Relaxed structures from a DFT study of Al on Si's site at the Si core of the basal 30° Shockley partial in SiC (P63mc)

They can include metastable forms and reference structures, such as a clean host or a free molecule. Learned potentials proposed many of the starting structures, and made any amorphous part.

The host alone in the perfect supercell (448 C and 448 Si atoms), relaxed in r2SCAN:
896
Lattice="18.6574 -20.1532 -1.5388 18.6574 20.1532 1.5388 0 0 12.3107" pbc="T T T"
Si 17.769 -17.635 0
C 17.769 -15.74 0
Si 15.992 -15.116 0
Si 21.323 -15.116 0
C 15.992 -13.228 0
C 21.323 -13.228 0
Si 14.215 -12.597 0
Si 19.546 -12.597 0
Si 24.876 -12.597 0
C 14.215 -10.702 0
C 19.546 -10.702 0
C 24.876 -10.702 0
Si 10.661 -10.078 0
Si 15.992 -10.078 0
Si 21.323 -10.078 0
Si 26.653 -10.078 0
C 10.661 -8.189 0
C 15.992 -8.189 0
C 21.323 -8.189 0
C 26.653 -8.189 0
Si 7.108 -7.558 0
Si 12.438 -7.558 0
Si 17.769 -7.558 0
Si 23.1 -7.558 0
Si 28.43 -7.558 0
C 7.108 -5.664 0
C 12.438 -5.664 0
C 17.769 -5.664 0
C 23.1 -5.664 0
C 28.43 -5.664 0
Si 5.331 -5.04 0
Si 10.661 -5.04 0
Si 15.992 -5.04 0
Si 21.323 -5.04 0
Si 26.653 -5.04 0
Si 31.984 -5.04 0
C 5.331 -3.151 0
C 10.661 -3.151 0
C 15.992 -3.151 0
C 21.323 -3.151 0
C 26.653 -3.151 0
C 31.984 -3.151 0
Si 3.554 -2.52 0
Si 8.884 -2.52 0
Si 14.215 -2.52 0
Si 19.546 -2.52 0
Si 24.877 -2.52 0
Si 30.207 -2.52 0
C 3.554 -0.625 0
C 8.884 -0.625 0
C 14.215 -0.625 0
C 19.546 -0.625 0
C 24.877 -0.625 0
C 30.207 -0.625 0
C 35.538 -0.625 0
Si 0 -0.001 0
Si 5.331 -0.002 0
Si 10.661 -0.002 0
Si 15.992 -0.002 0
Si 21.323 -0.001 0
Si 26.653 -0.001 0
Si 31.984 -0.001 0
C 18.657 -18.266 1.539
Si 20.434 -17.635 1.539
C 15.104 -15.74 1.539
C 20.434 -15.74 1.539
Si 18.657 -15.116 1.539
C 13.327 -13.228 1.539
C 18.657 -13.228 1.539
C 23.988 -13.228 1.539
Si 16.88 -12.597 1.539
Si 22.211 -12.597 1.539
C 11.55 -10.702 1.539
C 16.88 -10.702 1.539
C 22.211 -10.702 1.539
Si 13.327 -10.078 1.539
Si 18.657 -10.078 1.539
Si 23.988 -10.078 1.539
C 7.996 -8.189 1.539
C 13.327 -8.189 1.539
C 18.657 -8.189 1.539
C 23.988 -8.189 1.539
C 29.319 -8.189 1.539
Si 9.773 -7.558 1.539
Si 15.104 -7.558 1.539
Si 20.434 -7.558 1.539
Si 25.765 -7.558 1.539
C 9.773 -5.664 1.539
C 15.104 -5.664 1.539
C 20.434 -5.664 1.539
C 25.765 -5.664 1.539
C 31.096 -5.664 1.539
Si 7.996 -5.04 1.539
Si 13.327 -5.04 1.539
Si 18.657 -5.04 1.539
Si 23.988 -5.04 1.539
Si 29.319 -5.04 1.539
C 7.996 -3.151 1.539
C 13.327 -3.151 1.539
C 18.657 -3.151 1.539
C 23.988 -3.151 1.539
C 29.319 -3.151 1.539
Si 6.219 -2.52 1.539
Si 11.55 -2.52 1.539
Si 16.881 -2.52 1.539
Si 22.211 -2.52 1.539
Si 27.542 -2.52 1.539
Si 32.872 -2.52 1.539
C 0.888 -0.625 1.539
C 6.219 -0.625 1.539
C 11.55 -0.625 1.539
C 16.881 -0.625 1.539
C 22.211 -0.625 1.539
C 27.542 -0.625 1.539
C 32.872 -0.625 1.539
Si 2.665 -0.001 1.539
Si 7.996 -0.001 1.539
Si 13.327 -0.002 1.539
Si 18.657 -0.002 1.539
Si 23.988 -0.001 1.539
Si 29.319 -0.001 1.539
Si 34.649 -0.001 1.539
C 2.665 1.887 1.539
C 7.996 1.887 1.539
C 13.327 1.887 1.539
C 18.657 1.887 1.539
C 23.988 1.887 1.539
C 29.319 1.887 1.539
C 34.649 1.887 1.539
Si 4.442 2.518 1.539
Si 9.773 2.518 1.539
Si 15.104 2.518 1.539
Si 20.434 2.518 1.539
Si 25.765 2.518 1.539
Si 31.096 2.518 1.539
C 4.442 4.413 1.539
C 9.773 4.413 1.539
C 15.104 4.413 1.539
C 20.434 4.413 1.539
C 25.765 4.413 1.539
C 31.096 4.413 1.539
Si 7.996 5.037 1.539
Si 13.327 5.037 1.539
Si 18.657 5.037 1.539
Si 23.988 5.037 1.539
Si 29.319 5.037 1.539
C 7.996 6.926 1.539
C 13.327 6.926 1.539
C 18.657 6.926 1.539
C 23.988 6.926 1.539
C 29.319 6.926 1.539
Si 11.55 7.557 1.539
Si 16.881 7.556 1.539
Si 22.211 7.557 1.539
Si 27.542 7.557 1.539
C 11.55 9.451 1.539
C 16.881 9.451 1.539
C 22.211 9.451 1.539
C 27.542 9.451 1.539
Si 13.327 10.075 1.539
Si 18.657 10.075 1.539
Si 23.988 10.075 1.539
C 13.327 11.964 1.539
C 18.657 11.964 1.539
C 23.988 11.964 1.539
Si 15.104 12.595 1.539
Si 20.434 12.595 1.539
C 15.104 14.49 1.539
C 20.434 14.49 1.539
Si 18.657 15.113 1.539
C 18.657 17.002 1.539
Si 16.881 17.633 1.539
Si 17.769 -17.635 3.078
C 17.769 -15.74 3.078
Si 15.992 -15.116 3.078
Si 21.323 -15.116 3.078
C 15.992 -13.228 3.078
C 21.323 -13.228 3.078
Si 14.215 -12.597 3.078
Si 19.546 -12.597 3.078
Si 24.876 -12.597 3.078
C 14.215 -10.702 3.078
C 19.546 -10.702 3.078
C 24.876 -10.702 3.078
Si 10.661 -10.078 3.078
Si 15.992 -10.078 3.078
Si 21.323 -10.078 3.078
Si 26.653 -10.078 3.078
C 10.661 -8.189 3.078
C 15.992 -8.189 3.078
C 21.323 -8.189 3.078
C 26.653 -8.189 3.078
Si 7.108 -7.558 3.078
Si 12.438 -7.558 3.078
Si 17.769 -7.558 3.078
Si 23.1 -7.558 3.078
Si 28.43 -7.558 3.078
C 7.108 -5.664 3.078
C 12.438 -5.664 3.078
C 17.769 -5.664 3.078
C 23.1 -5.664 3.078
C 28.43 -5.664 3.078
Si 5.331 -5.04 3.078
Si 10.661 -5.04 3.078
Si 15.992 -5.04 3.078
Si 21.323 -5.04 3.078
Si 26.653 -5.04 3.078
Si 31.984 -5.04 3.078
C 5.331 -3.151 3.078
C 10.661 -3.151 3.078
C 15.992 -3.151 3.078
C 21.323 -3.151 3.078
C 26.653 -3.151 3.078
C 31.984 -3.151 3.078
Si 3.554 -2.52 3.078
Si 8.884 -2.52 3.078
Si 14.215 -2.52 3.078
Si 19.546 -2.52 3.078
Si 24.877 -2.52 3.078
Si 30.207 -2.52 3.078
C 3.554 -0.625 3.078
C 8.884 -0.625 3.078
C 14.215 -0.625 3.078
C 19.546 -0.625 3.078
C 24.877 -0.625 3.078
C 30.207 -0.625 3.078
C 35.538 -0.625 3.078
Si 0 -0.001 3.078
Si 5.331 -0.002 3.078
Si 10.661 -0.002 3.078
Si 15.992 -0.002 3.078
Si 21.323 -0.001 3.078
Si 26.653 -0.001 3.078
Si 31.984 -0.001 3.078
C 5.331 1.887 3.078
C 10.661 1.887 3.078
C 15.992 1.887 3.078
C 21.323 1.887 3.078
C 26.653 1.887 3.078
C 31.984 1.887 3.078
Si 7.108 2.518 3.078
Si 12.438 2.518 3.078
Si 17.769 2.518 3.078
Si 23.1 2.518 3.078
Si 28.43 2.518 3.078
Si 33.761 2.518 3.078
C 7.108 4.413 3.078
C 12.438 4.413 3.078
C 17.769 4.413 3.078
C 23.1 4.413 3.078
C 28.43 4.413 3.078
Si 5.331 5.037 3.078
Si 10.661 5.037 3.078
Si 15.992 5.037 3.078
Si 21.323 5.037 3.078
Si 26.653 5.037 3.078
Si 31.984 5.037 3.078
C 10.661 6.926 3.078
C 15.992 6.926 3.078
C 21.323 6.926 3.078
C 26.653 6.926 3.078
Si 8.884 7.556 3.078
Si 14.215 7.557 3.078
Si 19.546 7.557 3.078
Si 24.877 7.557 3.078
Si 30.207 7.557 3.078
C 8.884 9.451 3.078
C 14.215 9.451 3.078
C 19.546 9.451 3.078
C 24.877 9.451 3.078
Si 10.661 10.075 3.078
Si 15.992 10.075 3.078
Si 21.323 10.075 3.078
Si 26.653 10.075 3.078
C 15.992 11.964 3.078
C 21.323 11.964 3.078
Si 12.438 12.595 3.078
Si 17.769 12.595 3.078
Si 23.1 12.595 3.078
C 17.769 14.49 3.078
C 23.1 14.49 3.078
Si 15.992 15.113 3.078
Si 21.323 15.113 3.078
C 15.992 17.002 3.078
C 21.323 17.002 3.078
Si 19.546 17.633 3.078
C 18.657 -18.266 4.616
Si 20.434 -17.635 4.616
C 15.104 -15.74 4.616
C 20.434 -15.74 4.616
Si 18.657 -15.116 4.616
C 13.327 -13.228 4.616
C 18.657 -13.228 4.616
C 23.988 -13.228 4.616
Si 16.88 -12.597 4.616
Si 22.211 -12.597 4.616
C 11.55 -10.702 4.616
C 16.88 -10.702 4.616
C 22.211 -10.702 4.616
Si 13.327 -10.078 4.617
Si 18.657 -10.078 4.617
Si 23.988 -10.078 4.617
C 7.996 -8.189 4.616
C 13.327 -8.189 4.617
C 18.657 -8.189 4.617
C 23.988 -8.189 4.617
C 29.319 -8.189 4.616
Si 9.773 -7.558 4.616
Si 15.104 -7.558 4.617
Si 20.434 -7.558 4.617
Si 25.765 -7.558 4.617
C 9.773 -5.664 4.616
C 15.104 -5.664 4.617
C 20.434 -5.664 4.617
C 25.765 -5.664 4.617
C 31.096 -5.664 4.616
Si 7.996 -5.04 4.616
Si 13.327 -5.04 4.617
Si 18.657 -5.04 4.617
Si 23.988 -5.04 4.617
Si 29.319 -5.04 4.616
C 7.996 -3.151 4.616
C 13.327 -3.151 4.616
C 18.657 -3.151 4.617
C 23.988 -3.151 4.616
C 29.319 -3.151 4.616
Si 6.219 -2.52 4.616
Si 11.55 -2.52 4.617
Si 16.881 -2.52 4.617
Si 22.211 -2.52 4.617
Si 27.542 -2.52 4.617
Si 32.872 -2.52 4.616
C 0.888 -0.625 4.616
C 6.219 -0.625 4.616
C 11.55 -0.625 4.617
C 16.881 -0.625 4.617
C 22.211 -0.625 4.617
C 27.542 -0.625 4.617
C 32.872 -0.625 4.616
Si 2.665 -0.001 4.617
Si 7.996 -0.001 4.617
Si 13.327 -0.002 4.617
Si 18.657 -0.002 4.617
Si 23.988 -0.001 4.617
Si 29.319 -0.001 4.617
Si 34.649 -0.001 4.617
C 2.665 1.887 4.617
C 7.996 1.887 4.617
C 13.327 1.887 4.617
C 18.657 1.887 4.617
C 23.988 1.887 4.617
C 29.319 1.887 4.617
C 34.649 1.887 4.617
Si 4.442 2.518 4.617
Si 9.773 2.518 4.617
Si 15.104 2.518 4.617
Si 20.434 2.518 4.617
Si 25.765 2.518 4.617
Si 31.096 2.518 4.617
C 4.442 4.413 4.617
C 9.773 4.413 4.617
C 15.104 4.413 4.617
C 20.434 4.413 4.617
C 25.765 4.413 4.617
C 31.096 4.413 4.617
Si 7.996 5.037 4.617
Si 13.327 5.037 4.617
Si 18.657 5.037 4.617
Si 23.988 5.037 4.617
Si 29.319 5.037 4.617
C 7.996 6.926 4.617
C 13.327 6.926 4.617
C 18.657 6.926 4.617
C 23.988 6.926 4.617
C 29.319 6.926 4.617
Si 11.55 7.557 4.617
Si 16.881 7.556 4.617
Si 22.211 7.557 4.617
Si 27.542 7.557 4.617
C 11.55 9.451 4.617
C 16.881 9.451 4.617
C 22.211 9.451 4.617
C 27.542 9.451 4.617
Si 13.327 10.075 4.617
Si 18.657 10.075 4.617
Si 23.988 10.075 4.617
C 13.327 11.964 4.617
C 18.657 11.964 4.617
C 23.988 11.964 4.617
Si 15.104 12.595 4.617
Si 20.434 12.595 4.617
C 15.104 14.49 4.617
C 20.434 14.49 4.617
Si 18.657 15.113 4.617
C 18.657 17.002 4.617
Si 16.881 17.633 4.617
Si 17.769 -17.635 6.155
C 17.769 -15.74 6.155
Si 15.992 -15.116 6.155
Si 21.323 -15.116 6.155
C 15.992 -13.228 6.155
C 21.323 -13.228 6.155
Si 14.215 -12.597 6.155
Si 19.546 -12.597 6.155
Si 24.876 -12.597 6.155
C 14.215 -10.702 6.155
C 19.546 -10.702 6.155
C 24.876 -10.702 6.155
Si 10.661 -10.078 6.155
Si 15.992 -10.078 6.155
Si 21.323 -10.078 6.155
Si 26.653 -10.078 6.155
C 10.661 -8.189 6.155
C 15.992 -8.189 6.155
C 21.323 -8.189 6.155
C 26.653 -8.189 6.155
Si 7.108 -7.558 6.155
Si 12.438 -7.558 6.155
Si 17.769 -7.558 6.155
Si 23.1 -7.558 6.155
Si 28.43 -7.558 6.155
C 7.108 -5.664 6.155
C 12.438 -5.664 6.155
C 17.769 -5.664 6.155
C 23.1 -5.664 6.155
C 28.43 -5.664 6.155
Si 5.331 -5.04 6.155
Si 10.661 -5.04 6.155
Si 15.992 -5.04 6.155
Si 21.323 -5.04 6.155
Si 26.653 -5.04 6.155
Si 31.984 -5.04 6.155
C 5.331 -3.151 6.155
C 10.661 -3.151 6.155
C 15.992 -3.151 6.155
C 21.323 -3.151 6.155
C 26.653 -3.151 6.155
C 31.984 -3.151 6.155
Si 3.554 -2.52 6.155
Si 8.884 -2.52 6.155
Si 14.215 -2.52 6.155
Si 19.546 -2.52 6.155
Si 24.877 -2.52 6.155
Si 30.207 -2.52 6.155
C 3.554 -0.625 6.155
C 8.884 -0.625 6.155
C 14.215 -0.625 6.155
C 19.546 -0.625 6.155
C 24.877 -0.625 6.155
C 30.207 -0.625 6.155
C 35.538 -0.625 6.155
Si 0 -0.001 6.155
Si 5.331 -0.002 6.155
Si 10.661 -0.002 6.155
Si 15.992 -0.002 6.155
Si 21.323 -0.001 6.155
Si 26.653 -0.001 6.155
Si 31.984 -0.001 6.155
C 5.331 1.887 6.155
C 10.661 1.887 6.155
C 15.992 1.887 6.155
C 21.323 1.887 6.155
C 26.653 1.887 6.155
C 31.984 1.887 6.155
Si 7.108 2.518 6.155
Si 12.438 2.518 6.155
Si 17.769 2.518 6.155
Si 23.1 2.518 6.155
Si 28.43 2.518 6.155
Si 33.761 2.518 6.155
C 7.108 4.413 6.155
C 12.438 4.413 6.155
C 17.769 4.413 6.155
C 23.1 4.413 6.155
C 28.43 4.413 6.155
Si 5.331 5.037 6.155
Si 10.661 5.037 6.155
Si 15.992 5.037 6.155
Si 21.323 5.037 6.155
Si 26.653 5.037 6.155
Si 31.984 5.037 6.155
C 10.661 6.926 6.155
C 15.992 6.926 6.155
C 21.323 6.926 6.155
C 26.653 6.926 6.155
Si 8.884 7.556 6.155
Si 14.215 7.557 6.155
Si 19.546 7.557 6.155
Si 24.877 7.557 6.155
Si 30.207 7.557 6.155
C 8.884 9.451 6.155
C 14.215 9.451 6.155
C 19.546 9.451 6.155
C 24.877 9.451 6.155
Si 10.661 10.075 6.155
Si 15.992 10.075 6.155
Si 21.323 10.075 6.155
Si 26.653 10.075 6.155
C 15.992 11.964 6.155
C 21.323 11.964 6.155
Si 12.438 12.595 6.155
Si 17.769 12.595 6.155
Si 23.1 12.595 6.155
C 17.769 14.49 6.155
C 23.1 14.49 6.155
Si 15.992 15.113 6.155
Si 21.323 15.113 6.155
C 15.992 17.002 6.155
C 21.323 17.002 6.155
Si 19.546 17.633 6.155
C 18.657 -18.266 7.694
Si 20.434 -17.635 7.694
C 15.104 -15.74 7.694
C 20.434 -15.74 7.694
Si 18.657 -15.116 7.694
C 13.327 -13.228 7.694
C 18.657 -13.228 7.694
C 23.988 -13.228 7.694
Si 16.88 -12.597 7.694
Si 22.211 -12.597 7.694
C 11.55 -10.702 7.694
C 16.88 -10.702 7.694
C 22.211 -10.702 7.694
Si 13.327 -10.078 7.694
Si 18.657 -10.078 7.694
Si 23.988 -10.078 7.694
C 7.996 -8.189 7.694
C 13.327 -8.189 7.694
C 18.657 -8.189 7.694
C 23.988 -8.189 7.694
C 29.319 -8.189 7.694
Si 9.773 -7.558 7.694
Si 15.104 -7.558 7.694
Si 20.434 -7.558 7.694
Si 25.765 -7.558 7.694
C 9.773 -5.664 7.694
C 15.104 -5.664 7.694
C 20.434 -5.664 7.694
C 25.765 -5.664 7.694
C 31.096 -5.664 7.694
Si 7.996 -5.04 7.694
Si 13.327 -5.04 7.694
Si 18.657 -5.04 7.694
Si 23.988 -5.04 7.694
Si 29.319 -5.04 7.694
C 7.996 -3.151 7.694
C 13.327 -3.151 7.694
C 18.657 -3.151 7.694
C 23.988 -3.151 7.694
C 29.319 -3.151 7.694
Si 6.219 -2.52 7.694
Si 11.55 -2.52 7.694
Si 16.881 -2.52 7.694
Si 22.211 -2.52 7.694
Si 27.542 -2.52 7.694
Si 32.872 -2.52 7.694
C 0.888 -0.625 7.694
C 6.219 -0.625 7.694
C 11.55 -0.625 7.694
C 16.881 -0.625 7.694
C 22.211 -0.625 7.694
C 27.542 -0.625 7.694
C 32.872 -0.625 7.694
Si 2.665 -0.001 7.694
Si 7.996 -0.001 7.694
Si 13.327 -0.002 7.694
Si 18.657 -0.002 7.694
Si 23.988 -0.001 7.694
Si 29.319 -0.001 7.694
Si 34.649 -0.001 7.694
C 2.665 1.887 7.694
C 7.996 1.887 7.694
C 13.327 1.887 7.694
C 18.657 1.887 7.694
C 23.988 1.887 7.694
C 29.319 1.887 7.694
C 34.649 1.887 7.694
Si 4.442 2.518 7.694
Si 9.773 2.518 7.694
Si 15.104 2.518 7.694
Si 20.434 2.518 7.694
Si 25.765 2.518 7.694
Si 31.096 2.518 7.694
C 4.442 4.413 7.694
C 9.773 4.413 7.694
C 15.104 4.413 7.694
C 20.434 4.413 7.694
C 25.765 4.413 7.694
C 31.096 4.413 7.694
Si 7.996 5.037 7.694
Si 13.327 5.037 7.694
Si 18.657 5.037 7.694
Si 23.988 5.037 7.694
Si 29.319 5.037 7.694
C 7.996 6.926 7.694
C 13.327 6.926 7.694
C 18.657 6.926 7.694
C 23.988 6.926 7.694
C 29.319 6.926 7.694
Si 11.55 7.557 7.694
Si 16.881 7.556 7.694
Si 22.211 7.557 7.694
Si 27.542 7.557 7.694
C 11.55 9.451 7.694
C 16.881 9.451 7.694
C 22.211 9.451 7.694
C 27.542 9.451 7.694
Si 13.327 10.075 7.694
Si 18.657 10.075 7.694
Si 23.988 10.075 7.694
C 13.327 11.964 7.694
C 18.657 11.964 7.694
C 23.988 11.964 7.694
Si 15.104 12.595 7.694
Si 20.434 12.595 7.694
C 15.104 14.49 7.694
C 20.434 14.49 7.694
Si 18.657 15.113 7.694
C 18.657 17.002 7.694
Si 16.881 17.633 7.694
Si 17.769 -17.635 9.233
C 17.769 -15.74 9.233
Si 15.992 -15.116 9.233
Si 21.323 -15.116 9.233
C 15.992 -13.228 9.233
C 21.323 -13.228 9.233
Si 14.215 -12.597 9.233
Si 19.546 -12.597 9.233
Si 24.876 -12.597 9.233
C 14.215 -10.702 9.233
C 19.546 -10.702 9.233
C 24.876 -10.702 9.233
Si 10.661 -10.078 9.233
Si 15.992 -10.078 9.233
Si 21.323 -10.078 9.233
Si 26.653 -10.078 9.233
C 10.661 -8.189 9.233
C 15.992 -8.189 9.233
C 21.323 -8.189 9.233
C 26.653 -8.189 9.233
Si 7.108 -7.558 9.233
Si 12.438 -7.558 9.233
Si 17.769 -7.558 9.233
Si 23.1 -7.558 9.233
Si 28.43 -7.558 9.233
C 7.108 -5.664 9.233
C 12.438 -5.664 9.233
C 17.769 -5.664 9.233
C 23.1 -5.664 9.233
C 28.43 -5.664 9.233
Si 5.331 -5.04 9.233
Si 10.661 -5.04 9.233
Si 15.992 -5.04 9.233
Si 21.323 -5.04 9.233
Si 26.653 -5.04 9.233
Si 31.984 -5.04 9.233
C 5.331 -3.151 9.233
C 10.661 -3.151 9.233
C 15.992 -3.151 9.233
C 21.323 -3.151 9.233
C 26.653 -3.151 9.233
C 31.984 -3.151 9.233
Si 3.554 -2.52 9.233
Si 8.884 -2.52 9.233
Si 14.215 -2.52 9.233
Si 19.546 -2.52 9.233
Si 24.877 -2.52 9.233
Si 30.207 -2.52 9.233
C 3.554 -0.625 9.233
C 8.884 -0.625 9.233
C 14.215 -0.625 9.233
C 19.546 -0.625 9.233
C 24.877 -0.625 9.233
C 30.207 -0.625 9.233
C 35.538 -0.625 9.233
Si 0 -0.001 9.233
Si 5.331 -0.002 9.233
Si 10.661 -0.002 9.233
Si 15.992 -0.002 9.233
Si 21.323 -0.001 9.233
Si 26.653 -0.001 9.233
Si 31.984 -0.001 9.233
C 5.331 1.887 9.233
C 10.661 1.887 9.233
C 15.992 1.887 9.233
C 21.323 1.887 9.233
C 26.653 1.887 9.233
C 31.984 1.887 9.233
Si 7.108 2.518 9.233
Si 12.438 2.518 9.233
Si 17.769 2.518 9.233
Si 23.1 2.518 9.233
Si 28.43 2.518 9.233
Si 33.761 2.518 9.233
C 7.108 4.413 9.233
C 12.438 4.413 9.233
C 17.769 4.413 9.233
C 23.1 4.413 9.233
C 28.43 4.413 9.233
Si 5.331 5.037 9.233
Si 10.661 5.037 9.233
Si 15.992 5.037 9.233
Si 21.323 5.037 9.233
Si 26.653 5.037 9.233
Si 31.984 5.037 9.233
C 10.661 6.926 9.233
C 15.992 6.926 9.233
C 21.323 6.926 9.233
C 26.653 6.926 9.233
Si 8.884 7.556 9.233
Si 14.215 7.557 9.233
Si 19.546 7.557 9.233
Si 24.877 7.557 9.233
Si 30.207 7.557 9.233
C 8.884 9.451 9.233
C 14.215 9.451 9.233
C 19.546 9.451 9.233
C 24.877 9.451 9.233
Si 10.661 10.075 9.233
Si 15.992 10.075 9.233
Si 21.323 10.075 9.233
Si 26.653 10.075 9.233
C 15.992 11.964 9.233
C 21.323 11.964 9.233
Si 12.438 12.595 9.233
Si 17.769 12.595 9.233
Si 23.1 12.595 9.233
C 17.769 14.49 9.233
C 23.1 14.49 9.233
Si 15.992 15.113 9.233
Si 21.323 15.113 9.233
C 15.992 17.002 9.233
C 21.323 17.002 9.233
Si 19.546 17.633 9.233
C 18.657 -18.266 10.772
Si 20.434 -17.635 10.772
C 15.104 -15.74 10.772
C 20.434 -15.74 10.772
Si 18.657 -15.116 10.772
C 13.327 -13.228 10.772
C 18.657 -13.228 10.772
C 23.988 -13.228 10.772
Si 16.88 -12.597 10.772
Si 22.211 -12.597 10.772
C 11.55 -10.702 10.772
C 16.88 -10.702 10.772
C 22.211 -10.702 10.772
Si 13.327 -10.078 10.772
Si 18.657 -10.078 10.772
Si 23.988 -10.078 10.772
C 7.996 -8.189 10.772
C 13.327 -8.189 10.772
C 18.657 -8.189 10.772
C 23.988 -8.189 10.772
C 29.319 -8.189 10.772
Si 9.773 -7.558 10.772
Si 15.104 -7.558 10.772
Si 20.434 -7.558 10.772
Si 25.765 -7.558 10.772
C 9.773 -5.664 10.772
C 15.104 -5.664 10.772
C 20.434 -5.664 10.772
C 25.765 -5.664 10.772
C 31.096 -5.664 10.772
Si 7.996 -5.04 10.772
Si 13.327 -5.04 10.772
Si 18.657 -5.04 10.772
Si 23.988 -5.04 10.772
Si 29.319 -5.04 10.772
C 7.996 -3.151 10.772
C 13.327 -3.151 10.772
C 18.657 -3.151 10.772
C 23.988 -3.151 10.772
C 29.319 -3.151 10.772
Si 6.219 -2.52 10.772
Si 11.55 -2.52 10.772
Si 16.881 -2.52 10.772
Si 22.211 -2.52 10.772
Si 27.542 -2.52 10.772
Si 32.872 -2.52 10.772
C 0.888 -0.625 10.772
C 6.219 -0.625 10.772
C 11.55 -0.625 10.772
C 16.881 -0.625 10.772
C 22.211 -0.625 10.772
C 27.542 -0.625 10.772
C 32.872 -0.625 10.772
Si 2.665 -0.001 10.772
Si 7.996 -0.001 10.772
Si 13.327 -0.002 10.772
Si 18.657 -0.002 10.772
Si 23.988 -0.001 10.772
Si 29.319 -0.001 10.772
Si 34.649 -0.001 10.772
C 2.665 1.887 10.772
C 7.996 1.887 10.772
C 13.327 1.887 10.772
C 18.657 1.887 10.772
C 23.988 1.887 10.772
C 29.319 1.887 10.772
C 34.649 1.887 10.772
Si 4.442 2.518 10.772
Si 9.773 2.518 10.772
Si 15.104 2.518 10.772
Si 20.434 2.518 10.772
Si 25.765 2.518 10.772
Si 31.096 2.518 10.772
C 4.442 4.413 10.772
C 9.773 4.413 10.772
C 15.104 4.413 10.772
C 20.434 4.413 10.772
C 25.765 4.413 10.772
C 31.096 4.413 10.772
Si 7.996 5.037 10.772
Si 13.327 5.037 10.772
Si 18.657 5.037 10.772
Si 23.988 5.037 10.772
Si 29.319 5.037 10.772
C 7.996 6.926 10.772
C 13.327 6.926 10.772
C 18.657 6.926 10.772
C 23.988 6.926 10.772
C 29.319 6.926 10.772
Si 11.55 7.557 10.772
Si 16.881 7.556 10.772
Si 22.211 7.557 10.772
Si 27.542 7.557 10.772
C 11.55 9.451 10.772
C 16.881 9.451 10.772
C 22.211 9.451 10.772
C 27.542 9.451 10.772
Si 13.327 10.075 10.772
Si 18.657 10.075 10.772
Si 23.988 10.075 10.772
C 13.327 11.964 10.772
C 18.657 11.964 10.772
C 23.988 11.964 10.772
Si 15.104 12.595 10.772
Si 20.434 12.595 10.772
C 15.104 14.49 10.772
C 20.434 14.49 10.772
Si 18.657 15.113 10.772
C 18.657 17.002 10.772
Si 16.881 17.633 10.772
C 5.331 1.887 12.311
C 10.661 1.887 12.311
C 15.992 1.887 12.311
C 21.323 1.887 12.311
C 26.653 1.887 12.311
C 31.984 1.887 12.311
Si 7.108 2.518 12.311
Si 12.438 2.518 12.311
Si 17.769 2.518 12.311
Si 23.1 2.518 12.311
Si 28.43 2.518 12.311
Si 33.761 2.518 12.311
C 7.108 4.413 12.311
C 12.438 4.413 12.311
C 17.769 4.413 12.311
C 23.1 4.413 12.311
C 28.43 4.413 12.311
Si 5.331 5.037 12.311
Si 10.661 5.037 12.311
Si 15.992 5.037 12.311
Si 21.323 5.037 12.311
Si 26.653 5.037 12.311
Si 31.984 5.037 12.311
C 10.661 6.926 12.311
C 15.992 6.926 12.311
C 21.323 6.926 12.311
C 26.653 6.926 12.311
Si 8.884 7.556 12.311
Si 14.215 7.557 12.311
Si 19.546 7.557 12.311
Si 24.877 7.557 12.311
Si 30.207 7.557 12.311
C 8.884 9.451 12.311
C 14.215 9.451 12.311
C 19.546 9.451 12.311
C 24.877 9.451 12.311
Si 10.661 10.075 12.311
Si 15.992 10.075 12.311
Si 21.323 10.075 12.311
Si 26.653 10.075 12.311
C 15.992 11.964 12.311
C 21.323 11.964 12.311
Si 12.438 12.595 12.311
Si 17.769 12.595 12.311
Si 23.1 12.595 12.311
C 17.769 14.49 12.311
C 23.1 14.49 12.311
Si 15.992 15.113 12.311
Si 21.323 15.113 12.311
C 15.992 17.002 12.311
C 21.323 17.002 12.311
Si 19.546 17.633 12.311
